Relaxed surfaces of Au2Ta12N11 (P63/mmc)

Miller indices refer to the conventional cell with roughly a = 2.9 Å, c = 77.1 Å. A slab's termination, or an adsorbate's site, needn't be the most stable one. Unless it was free, the lattice is the bulk crystal's, which may come from another functional.

A (0001) slab with Au2 beyond the crystal's formula (Au6N22Ta24), relaxed in r2SCAN:
52
Lattice="2.9427 0 0 -1.4713 2.5484 0 0 0 94.381" pbc="T T F"
Au 0 1.699 7.574
Au 1.471 0.849 9.928
Ta 0 0 12.163
N 1.471 0.849 13.579
Ta 0 1.699 14.972
N 1.471 0.849 16.414
Ta 0 1.699 17.851
N 1.471 0.849 19.294
Ta 0 1.699 20.734
N 1.471 0.849 22.175
Ta 0 1.699 23.616
N 1.471 0.849 25.056
Ta 0 1.699 26.498
N 1.471 0.849 27.938
Ta 0 1.699 29.38
N 1.471 0.849 30.819
Ta 0 1.699 32.262
N 1.471 0.849 33.7
Ta 0 1.699 35.144
N 1.471 0.849 36.58
Ta 0 1.699 38.027
N 1.471 0.849 39.459
Ta 0 1.699 40.906
N 1.471 0.849 42.293
Ta 0 0 43.716
Au 1.471 0.849 45.97
Au 0 1.699 48.411
Ta 0 0 50.665
N 0 1.699 52.088
Ta 1.471 0.849 53.475
N 0 1.699 54.922
Ta 1.471 0.849 56.354
N 0 1.699 57.801
Ta 1.471 0.849 59.237
N 0 1.699 60.681
Ta 1.471 0.849 62.119
N 0 1.699 63.562
Ta 1.471 0.849 65.001
N 0 1.699 66.443
Ta 1.471 0.849 67.883
N 0 1.699 69.325
Ta 1.471 0.849 70.765
N 0 1.699 72.206
Ta 1.471 0.849 73.647
N 0 1.699 75.087
Ta 1.471 0.849 76.53
N 0 1.699 77.967
Ta 1.471 0.849 79.409
N 0 1.699 80.802
Ta 0 0 82.218
Au 0 1.699 84.453
Au 1.471 0.849 86.807
